Relaxed structures: Pnma IrGe(001) on Pca21 ZrO2(100)

4 cells of IrGe(001) on 3 of ZrO2(100), with [010] along [011]; the film is strained by +1.1% and −3.2% in the plane and +1.2% along its normal. The learned potential PET-MAD placed the film on the substrate, for up to three pairs of terminations. DFT then relaxed up to 6 Å on each side of the interface, with the rest of the substrate held and the rest of the film rigid, and the same atoms of each slab alone.

The interface (32 Ge, 32 Ir, 84 O and 42 Zr atoms), relaxed in r2SCAN+rVV10:
190
Lattice="5.0641 5.0854 0 -10.1283 5.0854 0 0 0 44.8" pbc="T T F"
O -5.038 3.837 7.078
O 0.026 3.836 7.078
O -5.038 8.922 7.078
O -7.619 6.23 7.261
O -2.555 6.23 7.261
O 2.509 6.23 7.261
Zr -3.848 2.555 8.028
Zr 1.216 2.555 8.028
Zr -3.848 7.64 8.028
Zr -6.298 5.036 8.184
Zr -1.233 5.036 8.184
Zr 3.831 5.036 8.184
O -2.325 3.485 8.883
O 2.74 3.485 8.883
O -2.325 8.57 8.883
O 0.097 1.267 9.14
O -4.967 6.352 9.14
O 0.097 6.352 9.14
O -4.953 3.8 9.677
O 0.111 3.8 9.677
O -4.953 8.885 9.677
O -7.363 5.948 10.006
O -2.299 5.948 10.006
O 2.765 5.948 10.006
Zr -1.213 2.543 10.625
Zr -6.277 7.628 10.625
Zr -1.213 7.629 10.625
Zr -8.939 5.065 10.913
Zr -3.875 5.065 10.913
Zr 1.19 5.065 10.913
O -2.859 3.311 11.508
O 2.206 3.311 11.508
O -2.859 8.397 11.508
O -0.178 1.264 11.926
O -5.242 6.349 11.926
O -0.178 6.349 11.926
O -5.248 3.803 12.248
O -0.184 3.803 12.248
O -5.248 8.888 12.248
O -7.954 5.795 12.719
O -2.889 5.795 12.719
O 2.175 5.795 12.719
Zr -3.885 2.551 13.255
Zr 1.179 2.551 13.255
Zr -3.885 7.636 13.255
Zr -6.244 5.094 13.579
Zr -1.179 5.094 13.579
Zr 3.885 5.094 13.579
O -2.175 3.252 14.115
O 2.889 3.252 14.115
O -2.175 8.337 14.115
O 0.195 1.272 14.643
O -4.869 6.357 14.643
O 0.195 6.357 14.643
O -4.869 3.814 14.827
O 0.195 3.814 14.827
O -4.869 8.9 14.827
O -7.239 5.795 15.355
O -2.175 5.795 15.355
O 2.889 5.795 15.355
Zr -1.179 2.551 15.891
Zr -6.244 7.636 15.891
Zr -1.179 7.636 15.891
Zr -8.949 5.094 16.215
Zr -3.885 5.094 16.215
Zr 1.179 5.094 16.215
O -2.889 3.252 16.751
O 2.175 3.252 16.751
O -2.889 8.337 16.751
O -0.195 1.272 17.279
O -5.259 6.357 17.279
O -0.195 6.357 17.279
O -5.259 3.814 17.463
O -0.195 3.814 17.463
O -5.259 8.9 17.463
O -7.954 5.795 17.991
O -2.889 5.795 17.991
O 2.175 5.795 17.991
Zr -3.885 2.551 18.527
Zr 1.179 2.551 18.527
Zr -3.885 7.636 18.527
Zr -6.244 5.094 18.851
Zr -1.179 5.094 18.851
Zr 3.885 5.094 18.851
O -2.175 3.252 19.387
O 2.889 3.252 19.387
O -2.175 8.337 19.387
O 0.209 1.25 19.88
O 0.19 6.345 19.856
O -4.905 6.361 19.882
O -4.854 3.805 20.142
O 0.211 3.811 20.095
O -4.88 8.891 20.164
O 2.887 5.819 20.643
O -2.23 5.854 20.58
O -7.254 5.787 20.671
Zr -1.143 2.542 21.141
Zr -6.231 7.6 21.181
Zr -1.181 7.63 21.155
Zr -8.932 5.03 21.497
Zr -3.852 5.067 21.534
Zr 1.184 5.085 21.481
O 2.231 3.247 22.06
O -2.866 8.365 22.101
O -2.636 3.464 22.158
O -0.183 6.327 22.341
O -0.122 1.204 22.472
O -5.234 6.351 22.503
O -0.123 3.764 22.711
O -5.223 3.756 22.844
O -5.225 8.894 22.982
O -2.855 5.828 23.276
O 2.112 5.946 23.328
O -7.93 5.806 23.422
Zr 1.197 2.502 23.769
Zr -3.82 7.562 23.877
Zr -1.742 4.287 24.023
Zr -6.252 4.991 24.119
Zr 3.868 5.232 24.133
Zr 0.563 7.044 24.121
O 2.443 3.782 24.642
O -1.924 8.152 24.609
O -0.703 2.256 24.696
O -3.266 3.328 24.934
O -0.509 5.538 24.948
O -4.886 6.193 24.959
Ge -1.479 7.858 26.448
Ge 2.469 3.935 26.531
Ge -0.492 1.896 26.585
Ge -4.352 5.715 26.699
Ir -5.327 9.618 26.71
Ir -4.199 3.255 26.942
Ir -8.186 6.761 27.105
Ir -1.878 5.579 27.203
Ir -6.45 4.896 27.535
Ir 2.528 6.106 27.579
Ir -3.61 7.796 27.595
Ir 0.275 3.921 27.686
Ge -2.167 3.452 28.342
Ge -6.027 7.407 28.252
Ge 0.207 6.31 28.364
Ge -8.723 4.911 28.576
Ge -5.027 3.834 29.341
Ge -2.545 6.342 29.431
Ge 1.272 2.578 29.457
Ge 3.728 5.153 29.469
Ir 1.356 5.017 30.25
Ir -4.968 6.275 30.221
Ir -1.151 2.464 30.264
Ir -2.395 8.809 30.27
Ir -0.51 6.917 30.719
Ir -6.832 8.178 30.68
Ir -3.083 4.349 30.764
Ir -9.401 5.628 30.78
Ge -3.148 1.916 31.579
Ge -0.616 4.459 31.579
Ge -6.946 5.73 31.579
Ge -4.414 8.273 31.579
Ge -0.447 1.731 32.58
Ge 2.085 4.273 32.58
Ge -4.246 5.545 32.58
Ge -1.714 8.088 32.58
Ir -4.331 3.091 33.404
Ir -1.799 5.633 33.404
Ir -8.129 6.904 33.404
Ir -5.597 9.447 33.404
Ir 0.096 3.726 33.927
Ir -6.234 4.997 33.927
Ir 2.628 6.269 33.927
Ir -3.702 7.54 33.927
Ge -2.326 3.618 34.747
Ge -8.656 4.889 34.747
Ge 0.207 6.16 34.747
Ge -6.124 7.432 34.747
Ge 1.268 2.558 35.733
Ge -5.063 3.83 35.733
Ge 3.8 5.101 35.733
Ge -2.531 6.372 35.733
Ir -1.132 2.427 36.565
Ir 1.4 4.97 36.565
Ir -4.93 6.241 36.565
Ir -2.398 8.784 36.565
Ir -3.055 4.36 37.016
Ir -9.386 5.631 37.016
Ir -0.523 6.903 37.016
Ir -6.853 8.174 37.016
Ge -3.19 1.948 37.73
Ge -0.658 4.491 37.73
Ge -6.988 5.762 37.73
Ge -4.456 8.305 37.73

The strained slab of Pnma IrGe(001) alone (32 Ge and 32 Ir atoms), relaxed in r2SCAN+rVV10:
64
Lattice="5.0641 5.0854 0 -10.1283 5.0854 0 0 0 25.6" pbc="T T F"
Ge 2.522 3.956 7.113
Ge -3.821 5.236 7.107
Ge -0.376 1.778 7.39
Ge -1.633 8.129 7.419
Ir -4.235 2.956 7.936
Ir -1.551 5.655 7.935
Ir -8.078 6.767 7.966
Ir -5.341 9.515 7.962
Ir 0.401 3.87 8.337
Ir 2.608 6.083 8.343
Ir -5.93 5.137 8.358
Ir -3.719 7.358 8.351
Ge -2.106 3.519 9.085
Ge -8.339 4.694 9.185
Ge -6.033 7.463 9.189
Ge 0.36 6.125 9.338
Ge 1.407 2.502 10.204
Ge -4.883 3.795 10.197
Ge 3.972 5.071 10.207
Ge -2.388 6.308 10.195
Ir -0.997 2.409 10.995
Ir -4.794 6.219 11.02
Ir 1.564 4.926 11.068
Ir -2.236 8.74 11.06
Ir -2.877 4.292 11.512
Ir -9.219 5.576 11.544
Ir -6.678 8.102 11.522
Ir -0.359 6.843 11.571
Ge -2.98 1.857 12.372
Ge -0.448 4.4 12.372
Ge -6.778 5.671 12.372
Ge -4.246 8.214 12.372
Ge -0.28 1.672 13.372
Ge 2.252 4.214 13.372
Ge -4.078 5.486 13.372
Ge -1.546 8.028 13.372
Ir -4.163 3.031 14.197
Ir -1.631 5.574 14.197
Ir -7.961 6.845 14.197
Ir -5.429 9.388 14.197
Ir 0.264 3.667 14.72
Ir -6.066 4.938 14.72
Ir 2.796 6.21 14.72
Ir -3.534 7.481 14.72
Ge -2.158 3.559 15.54
Ge -8.488 4.83 15.54
Ge 0.374 6.101 15.54
Ge -5.956 7.373 15.54
Ge 1.435 2.499 16.526
Ge -4.895 3.771 16.526
Ge 3.968 5.042 16.526
Ge -2.363 6.313 16.526
Ir -0.964 2.368 17.357
Ir 1.568 4.911 17.357
Ir -4.762 6.182 17.357
Ir -2.23 8.725 17.357
Ir -2.887 4.301 17.809
Ir -9.218 5.572 17.809
Ir -0.355 6.844 17.809
Ir -6.686 8.115 17.809
Ge -3.022 1.889 18.523
Ge -0.49 4.432 18.523
Ge -6.821 5.703 18.523
Ge -4.288 8.246 18.523
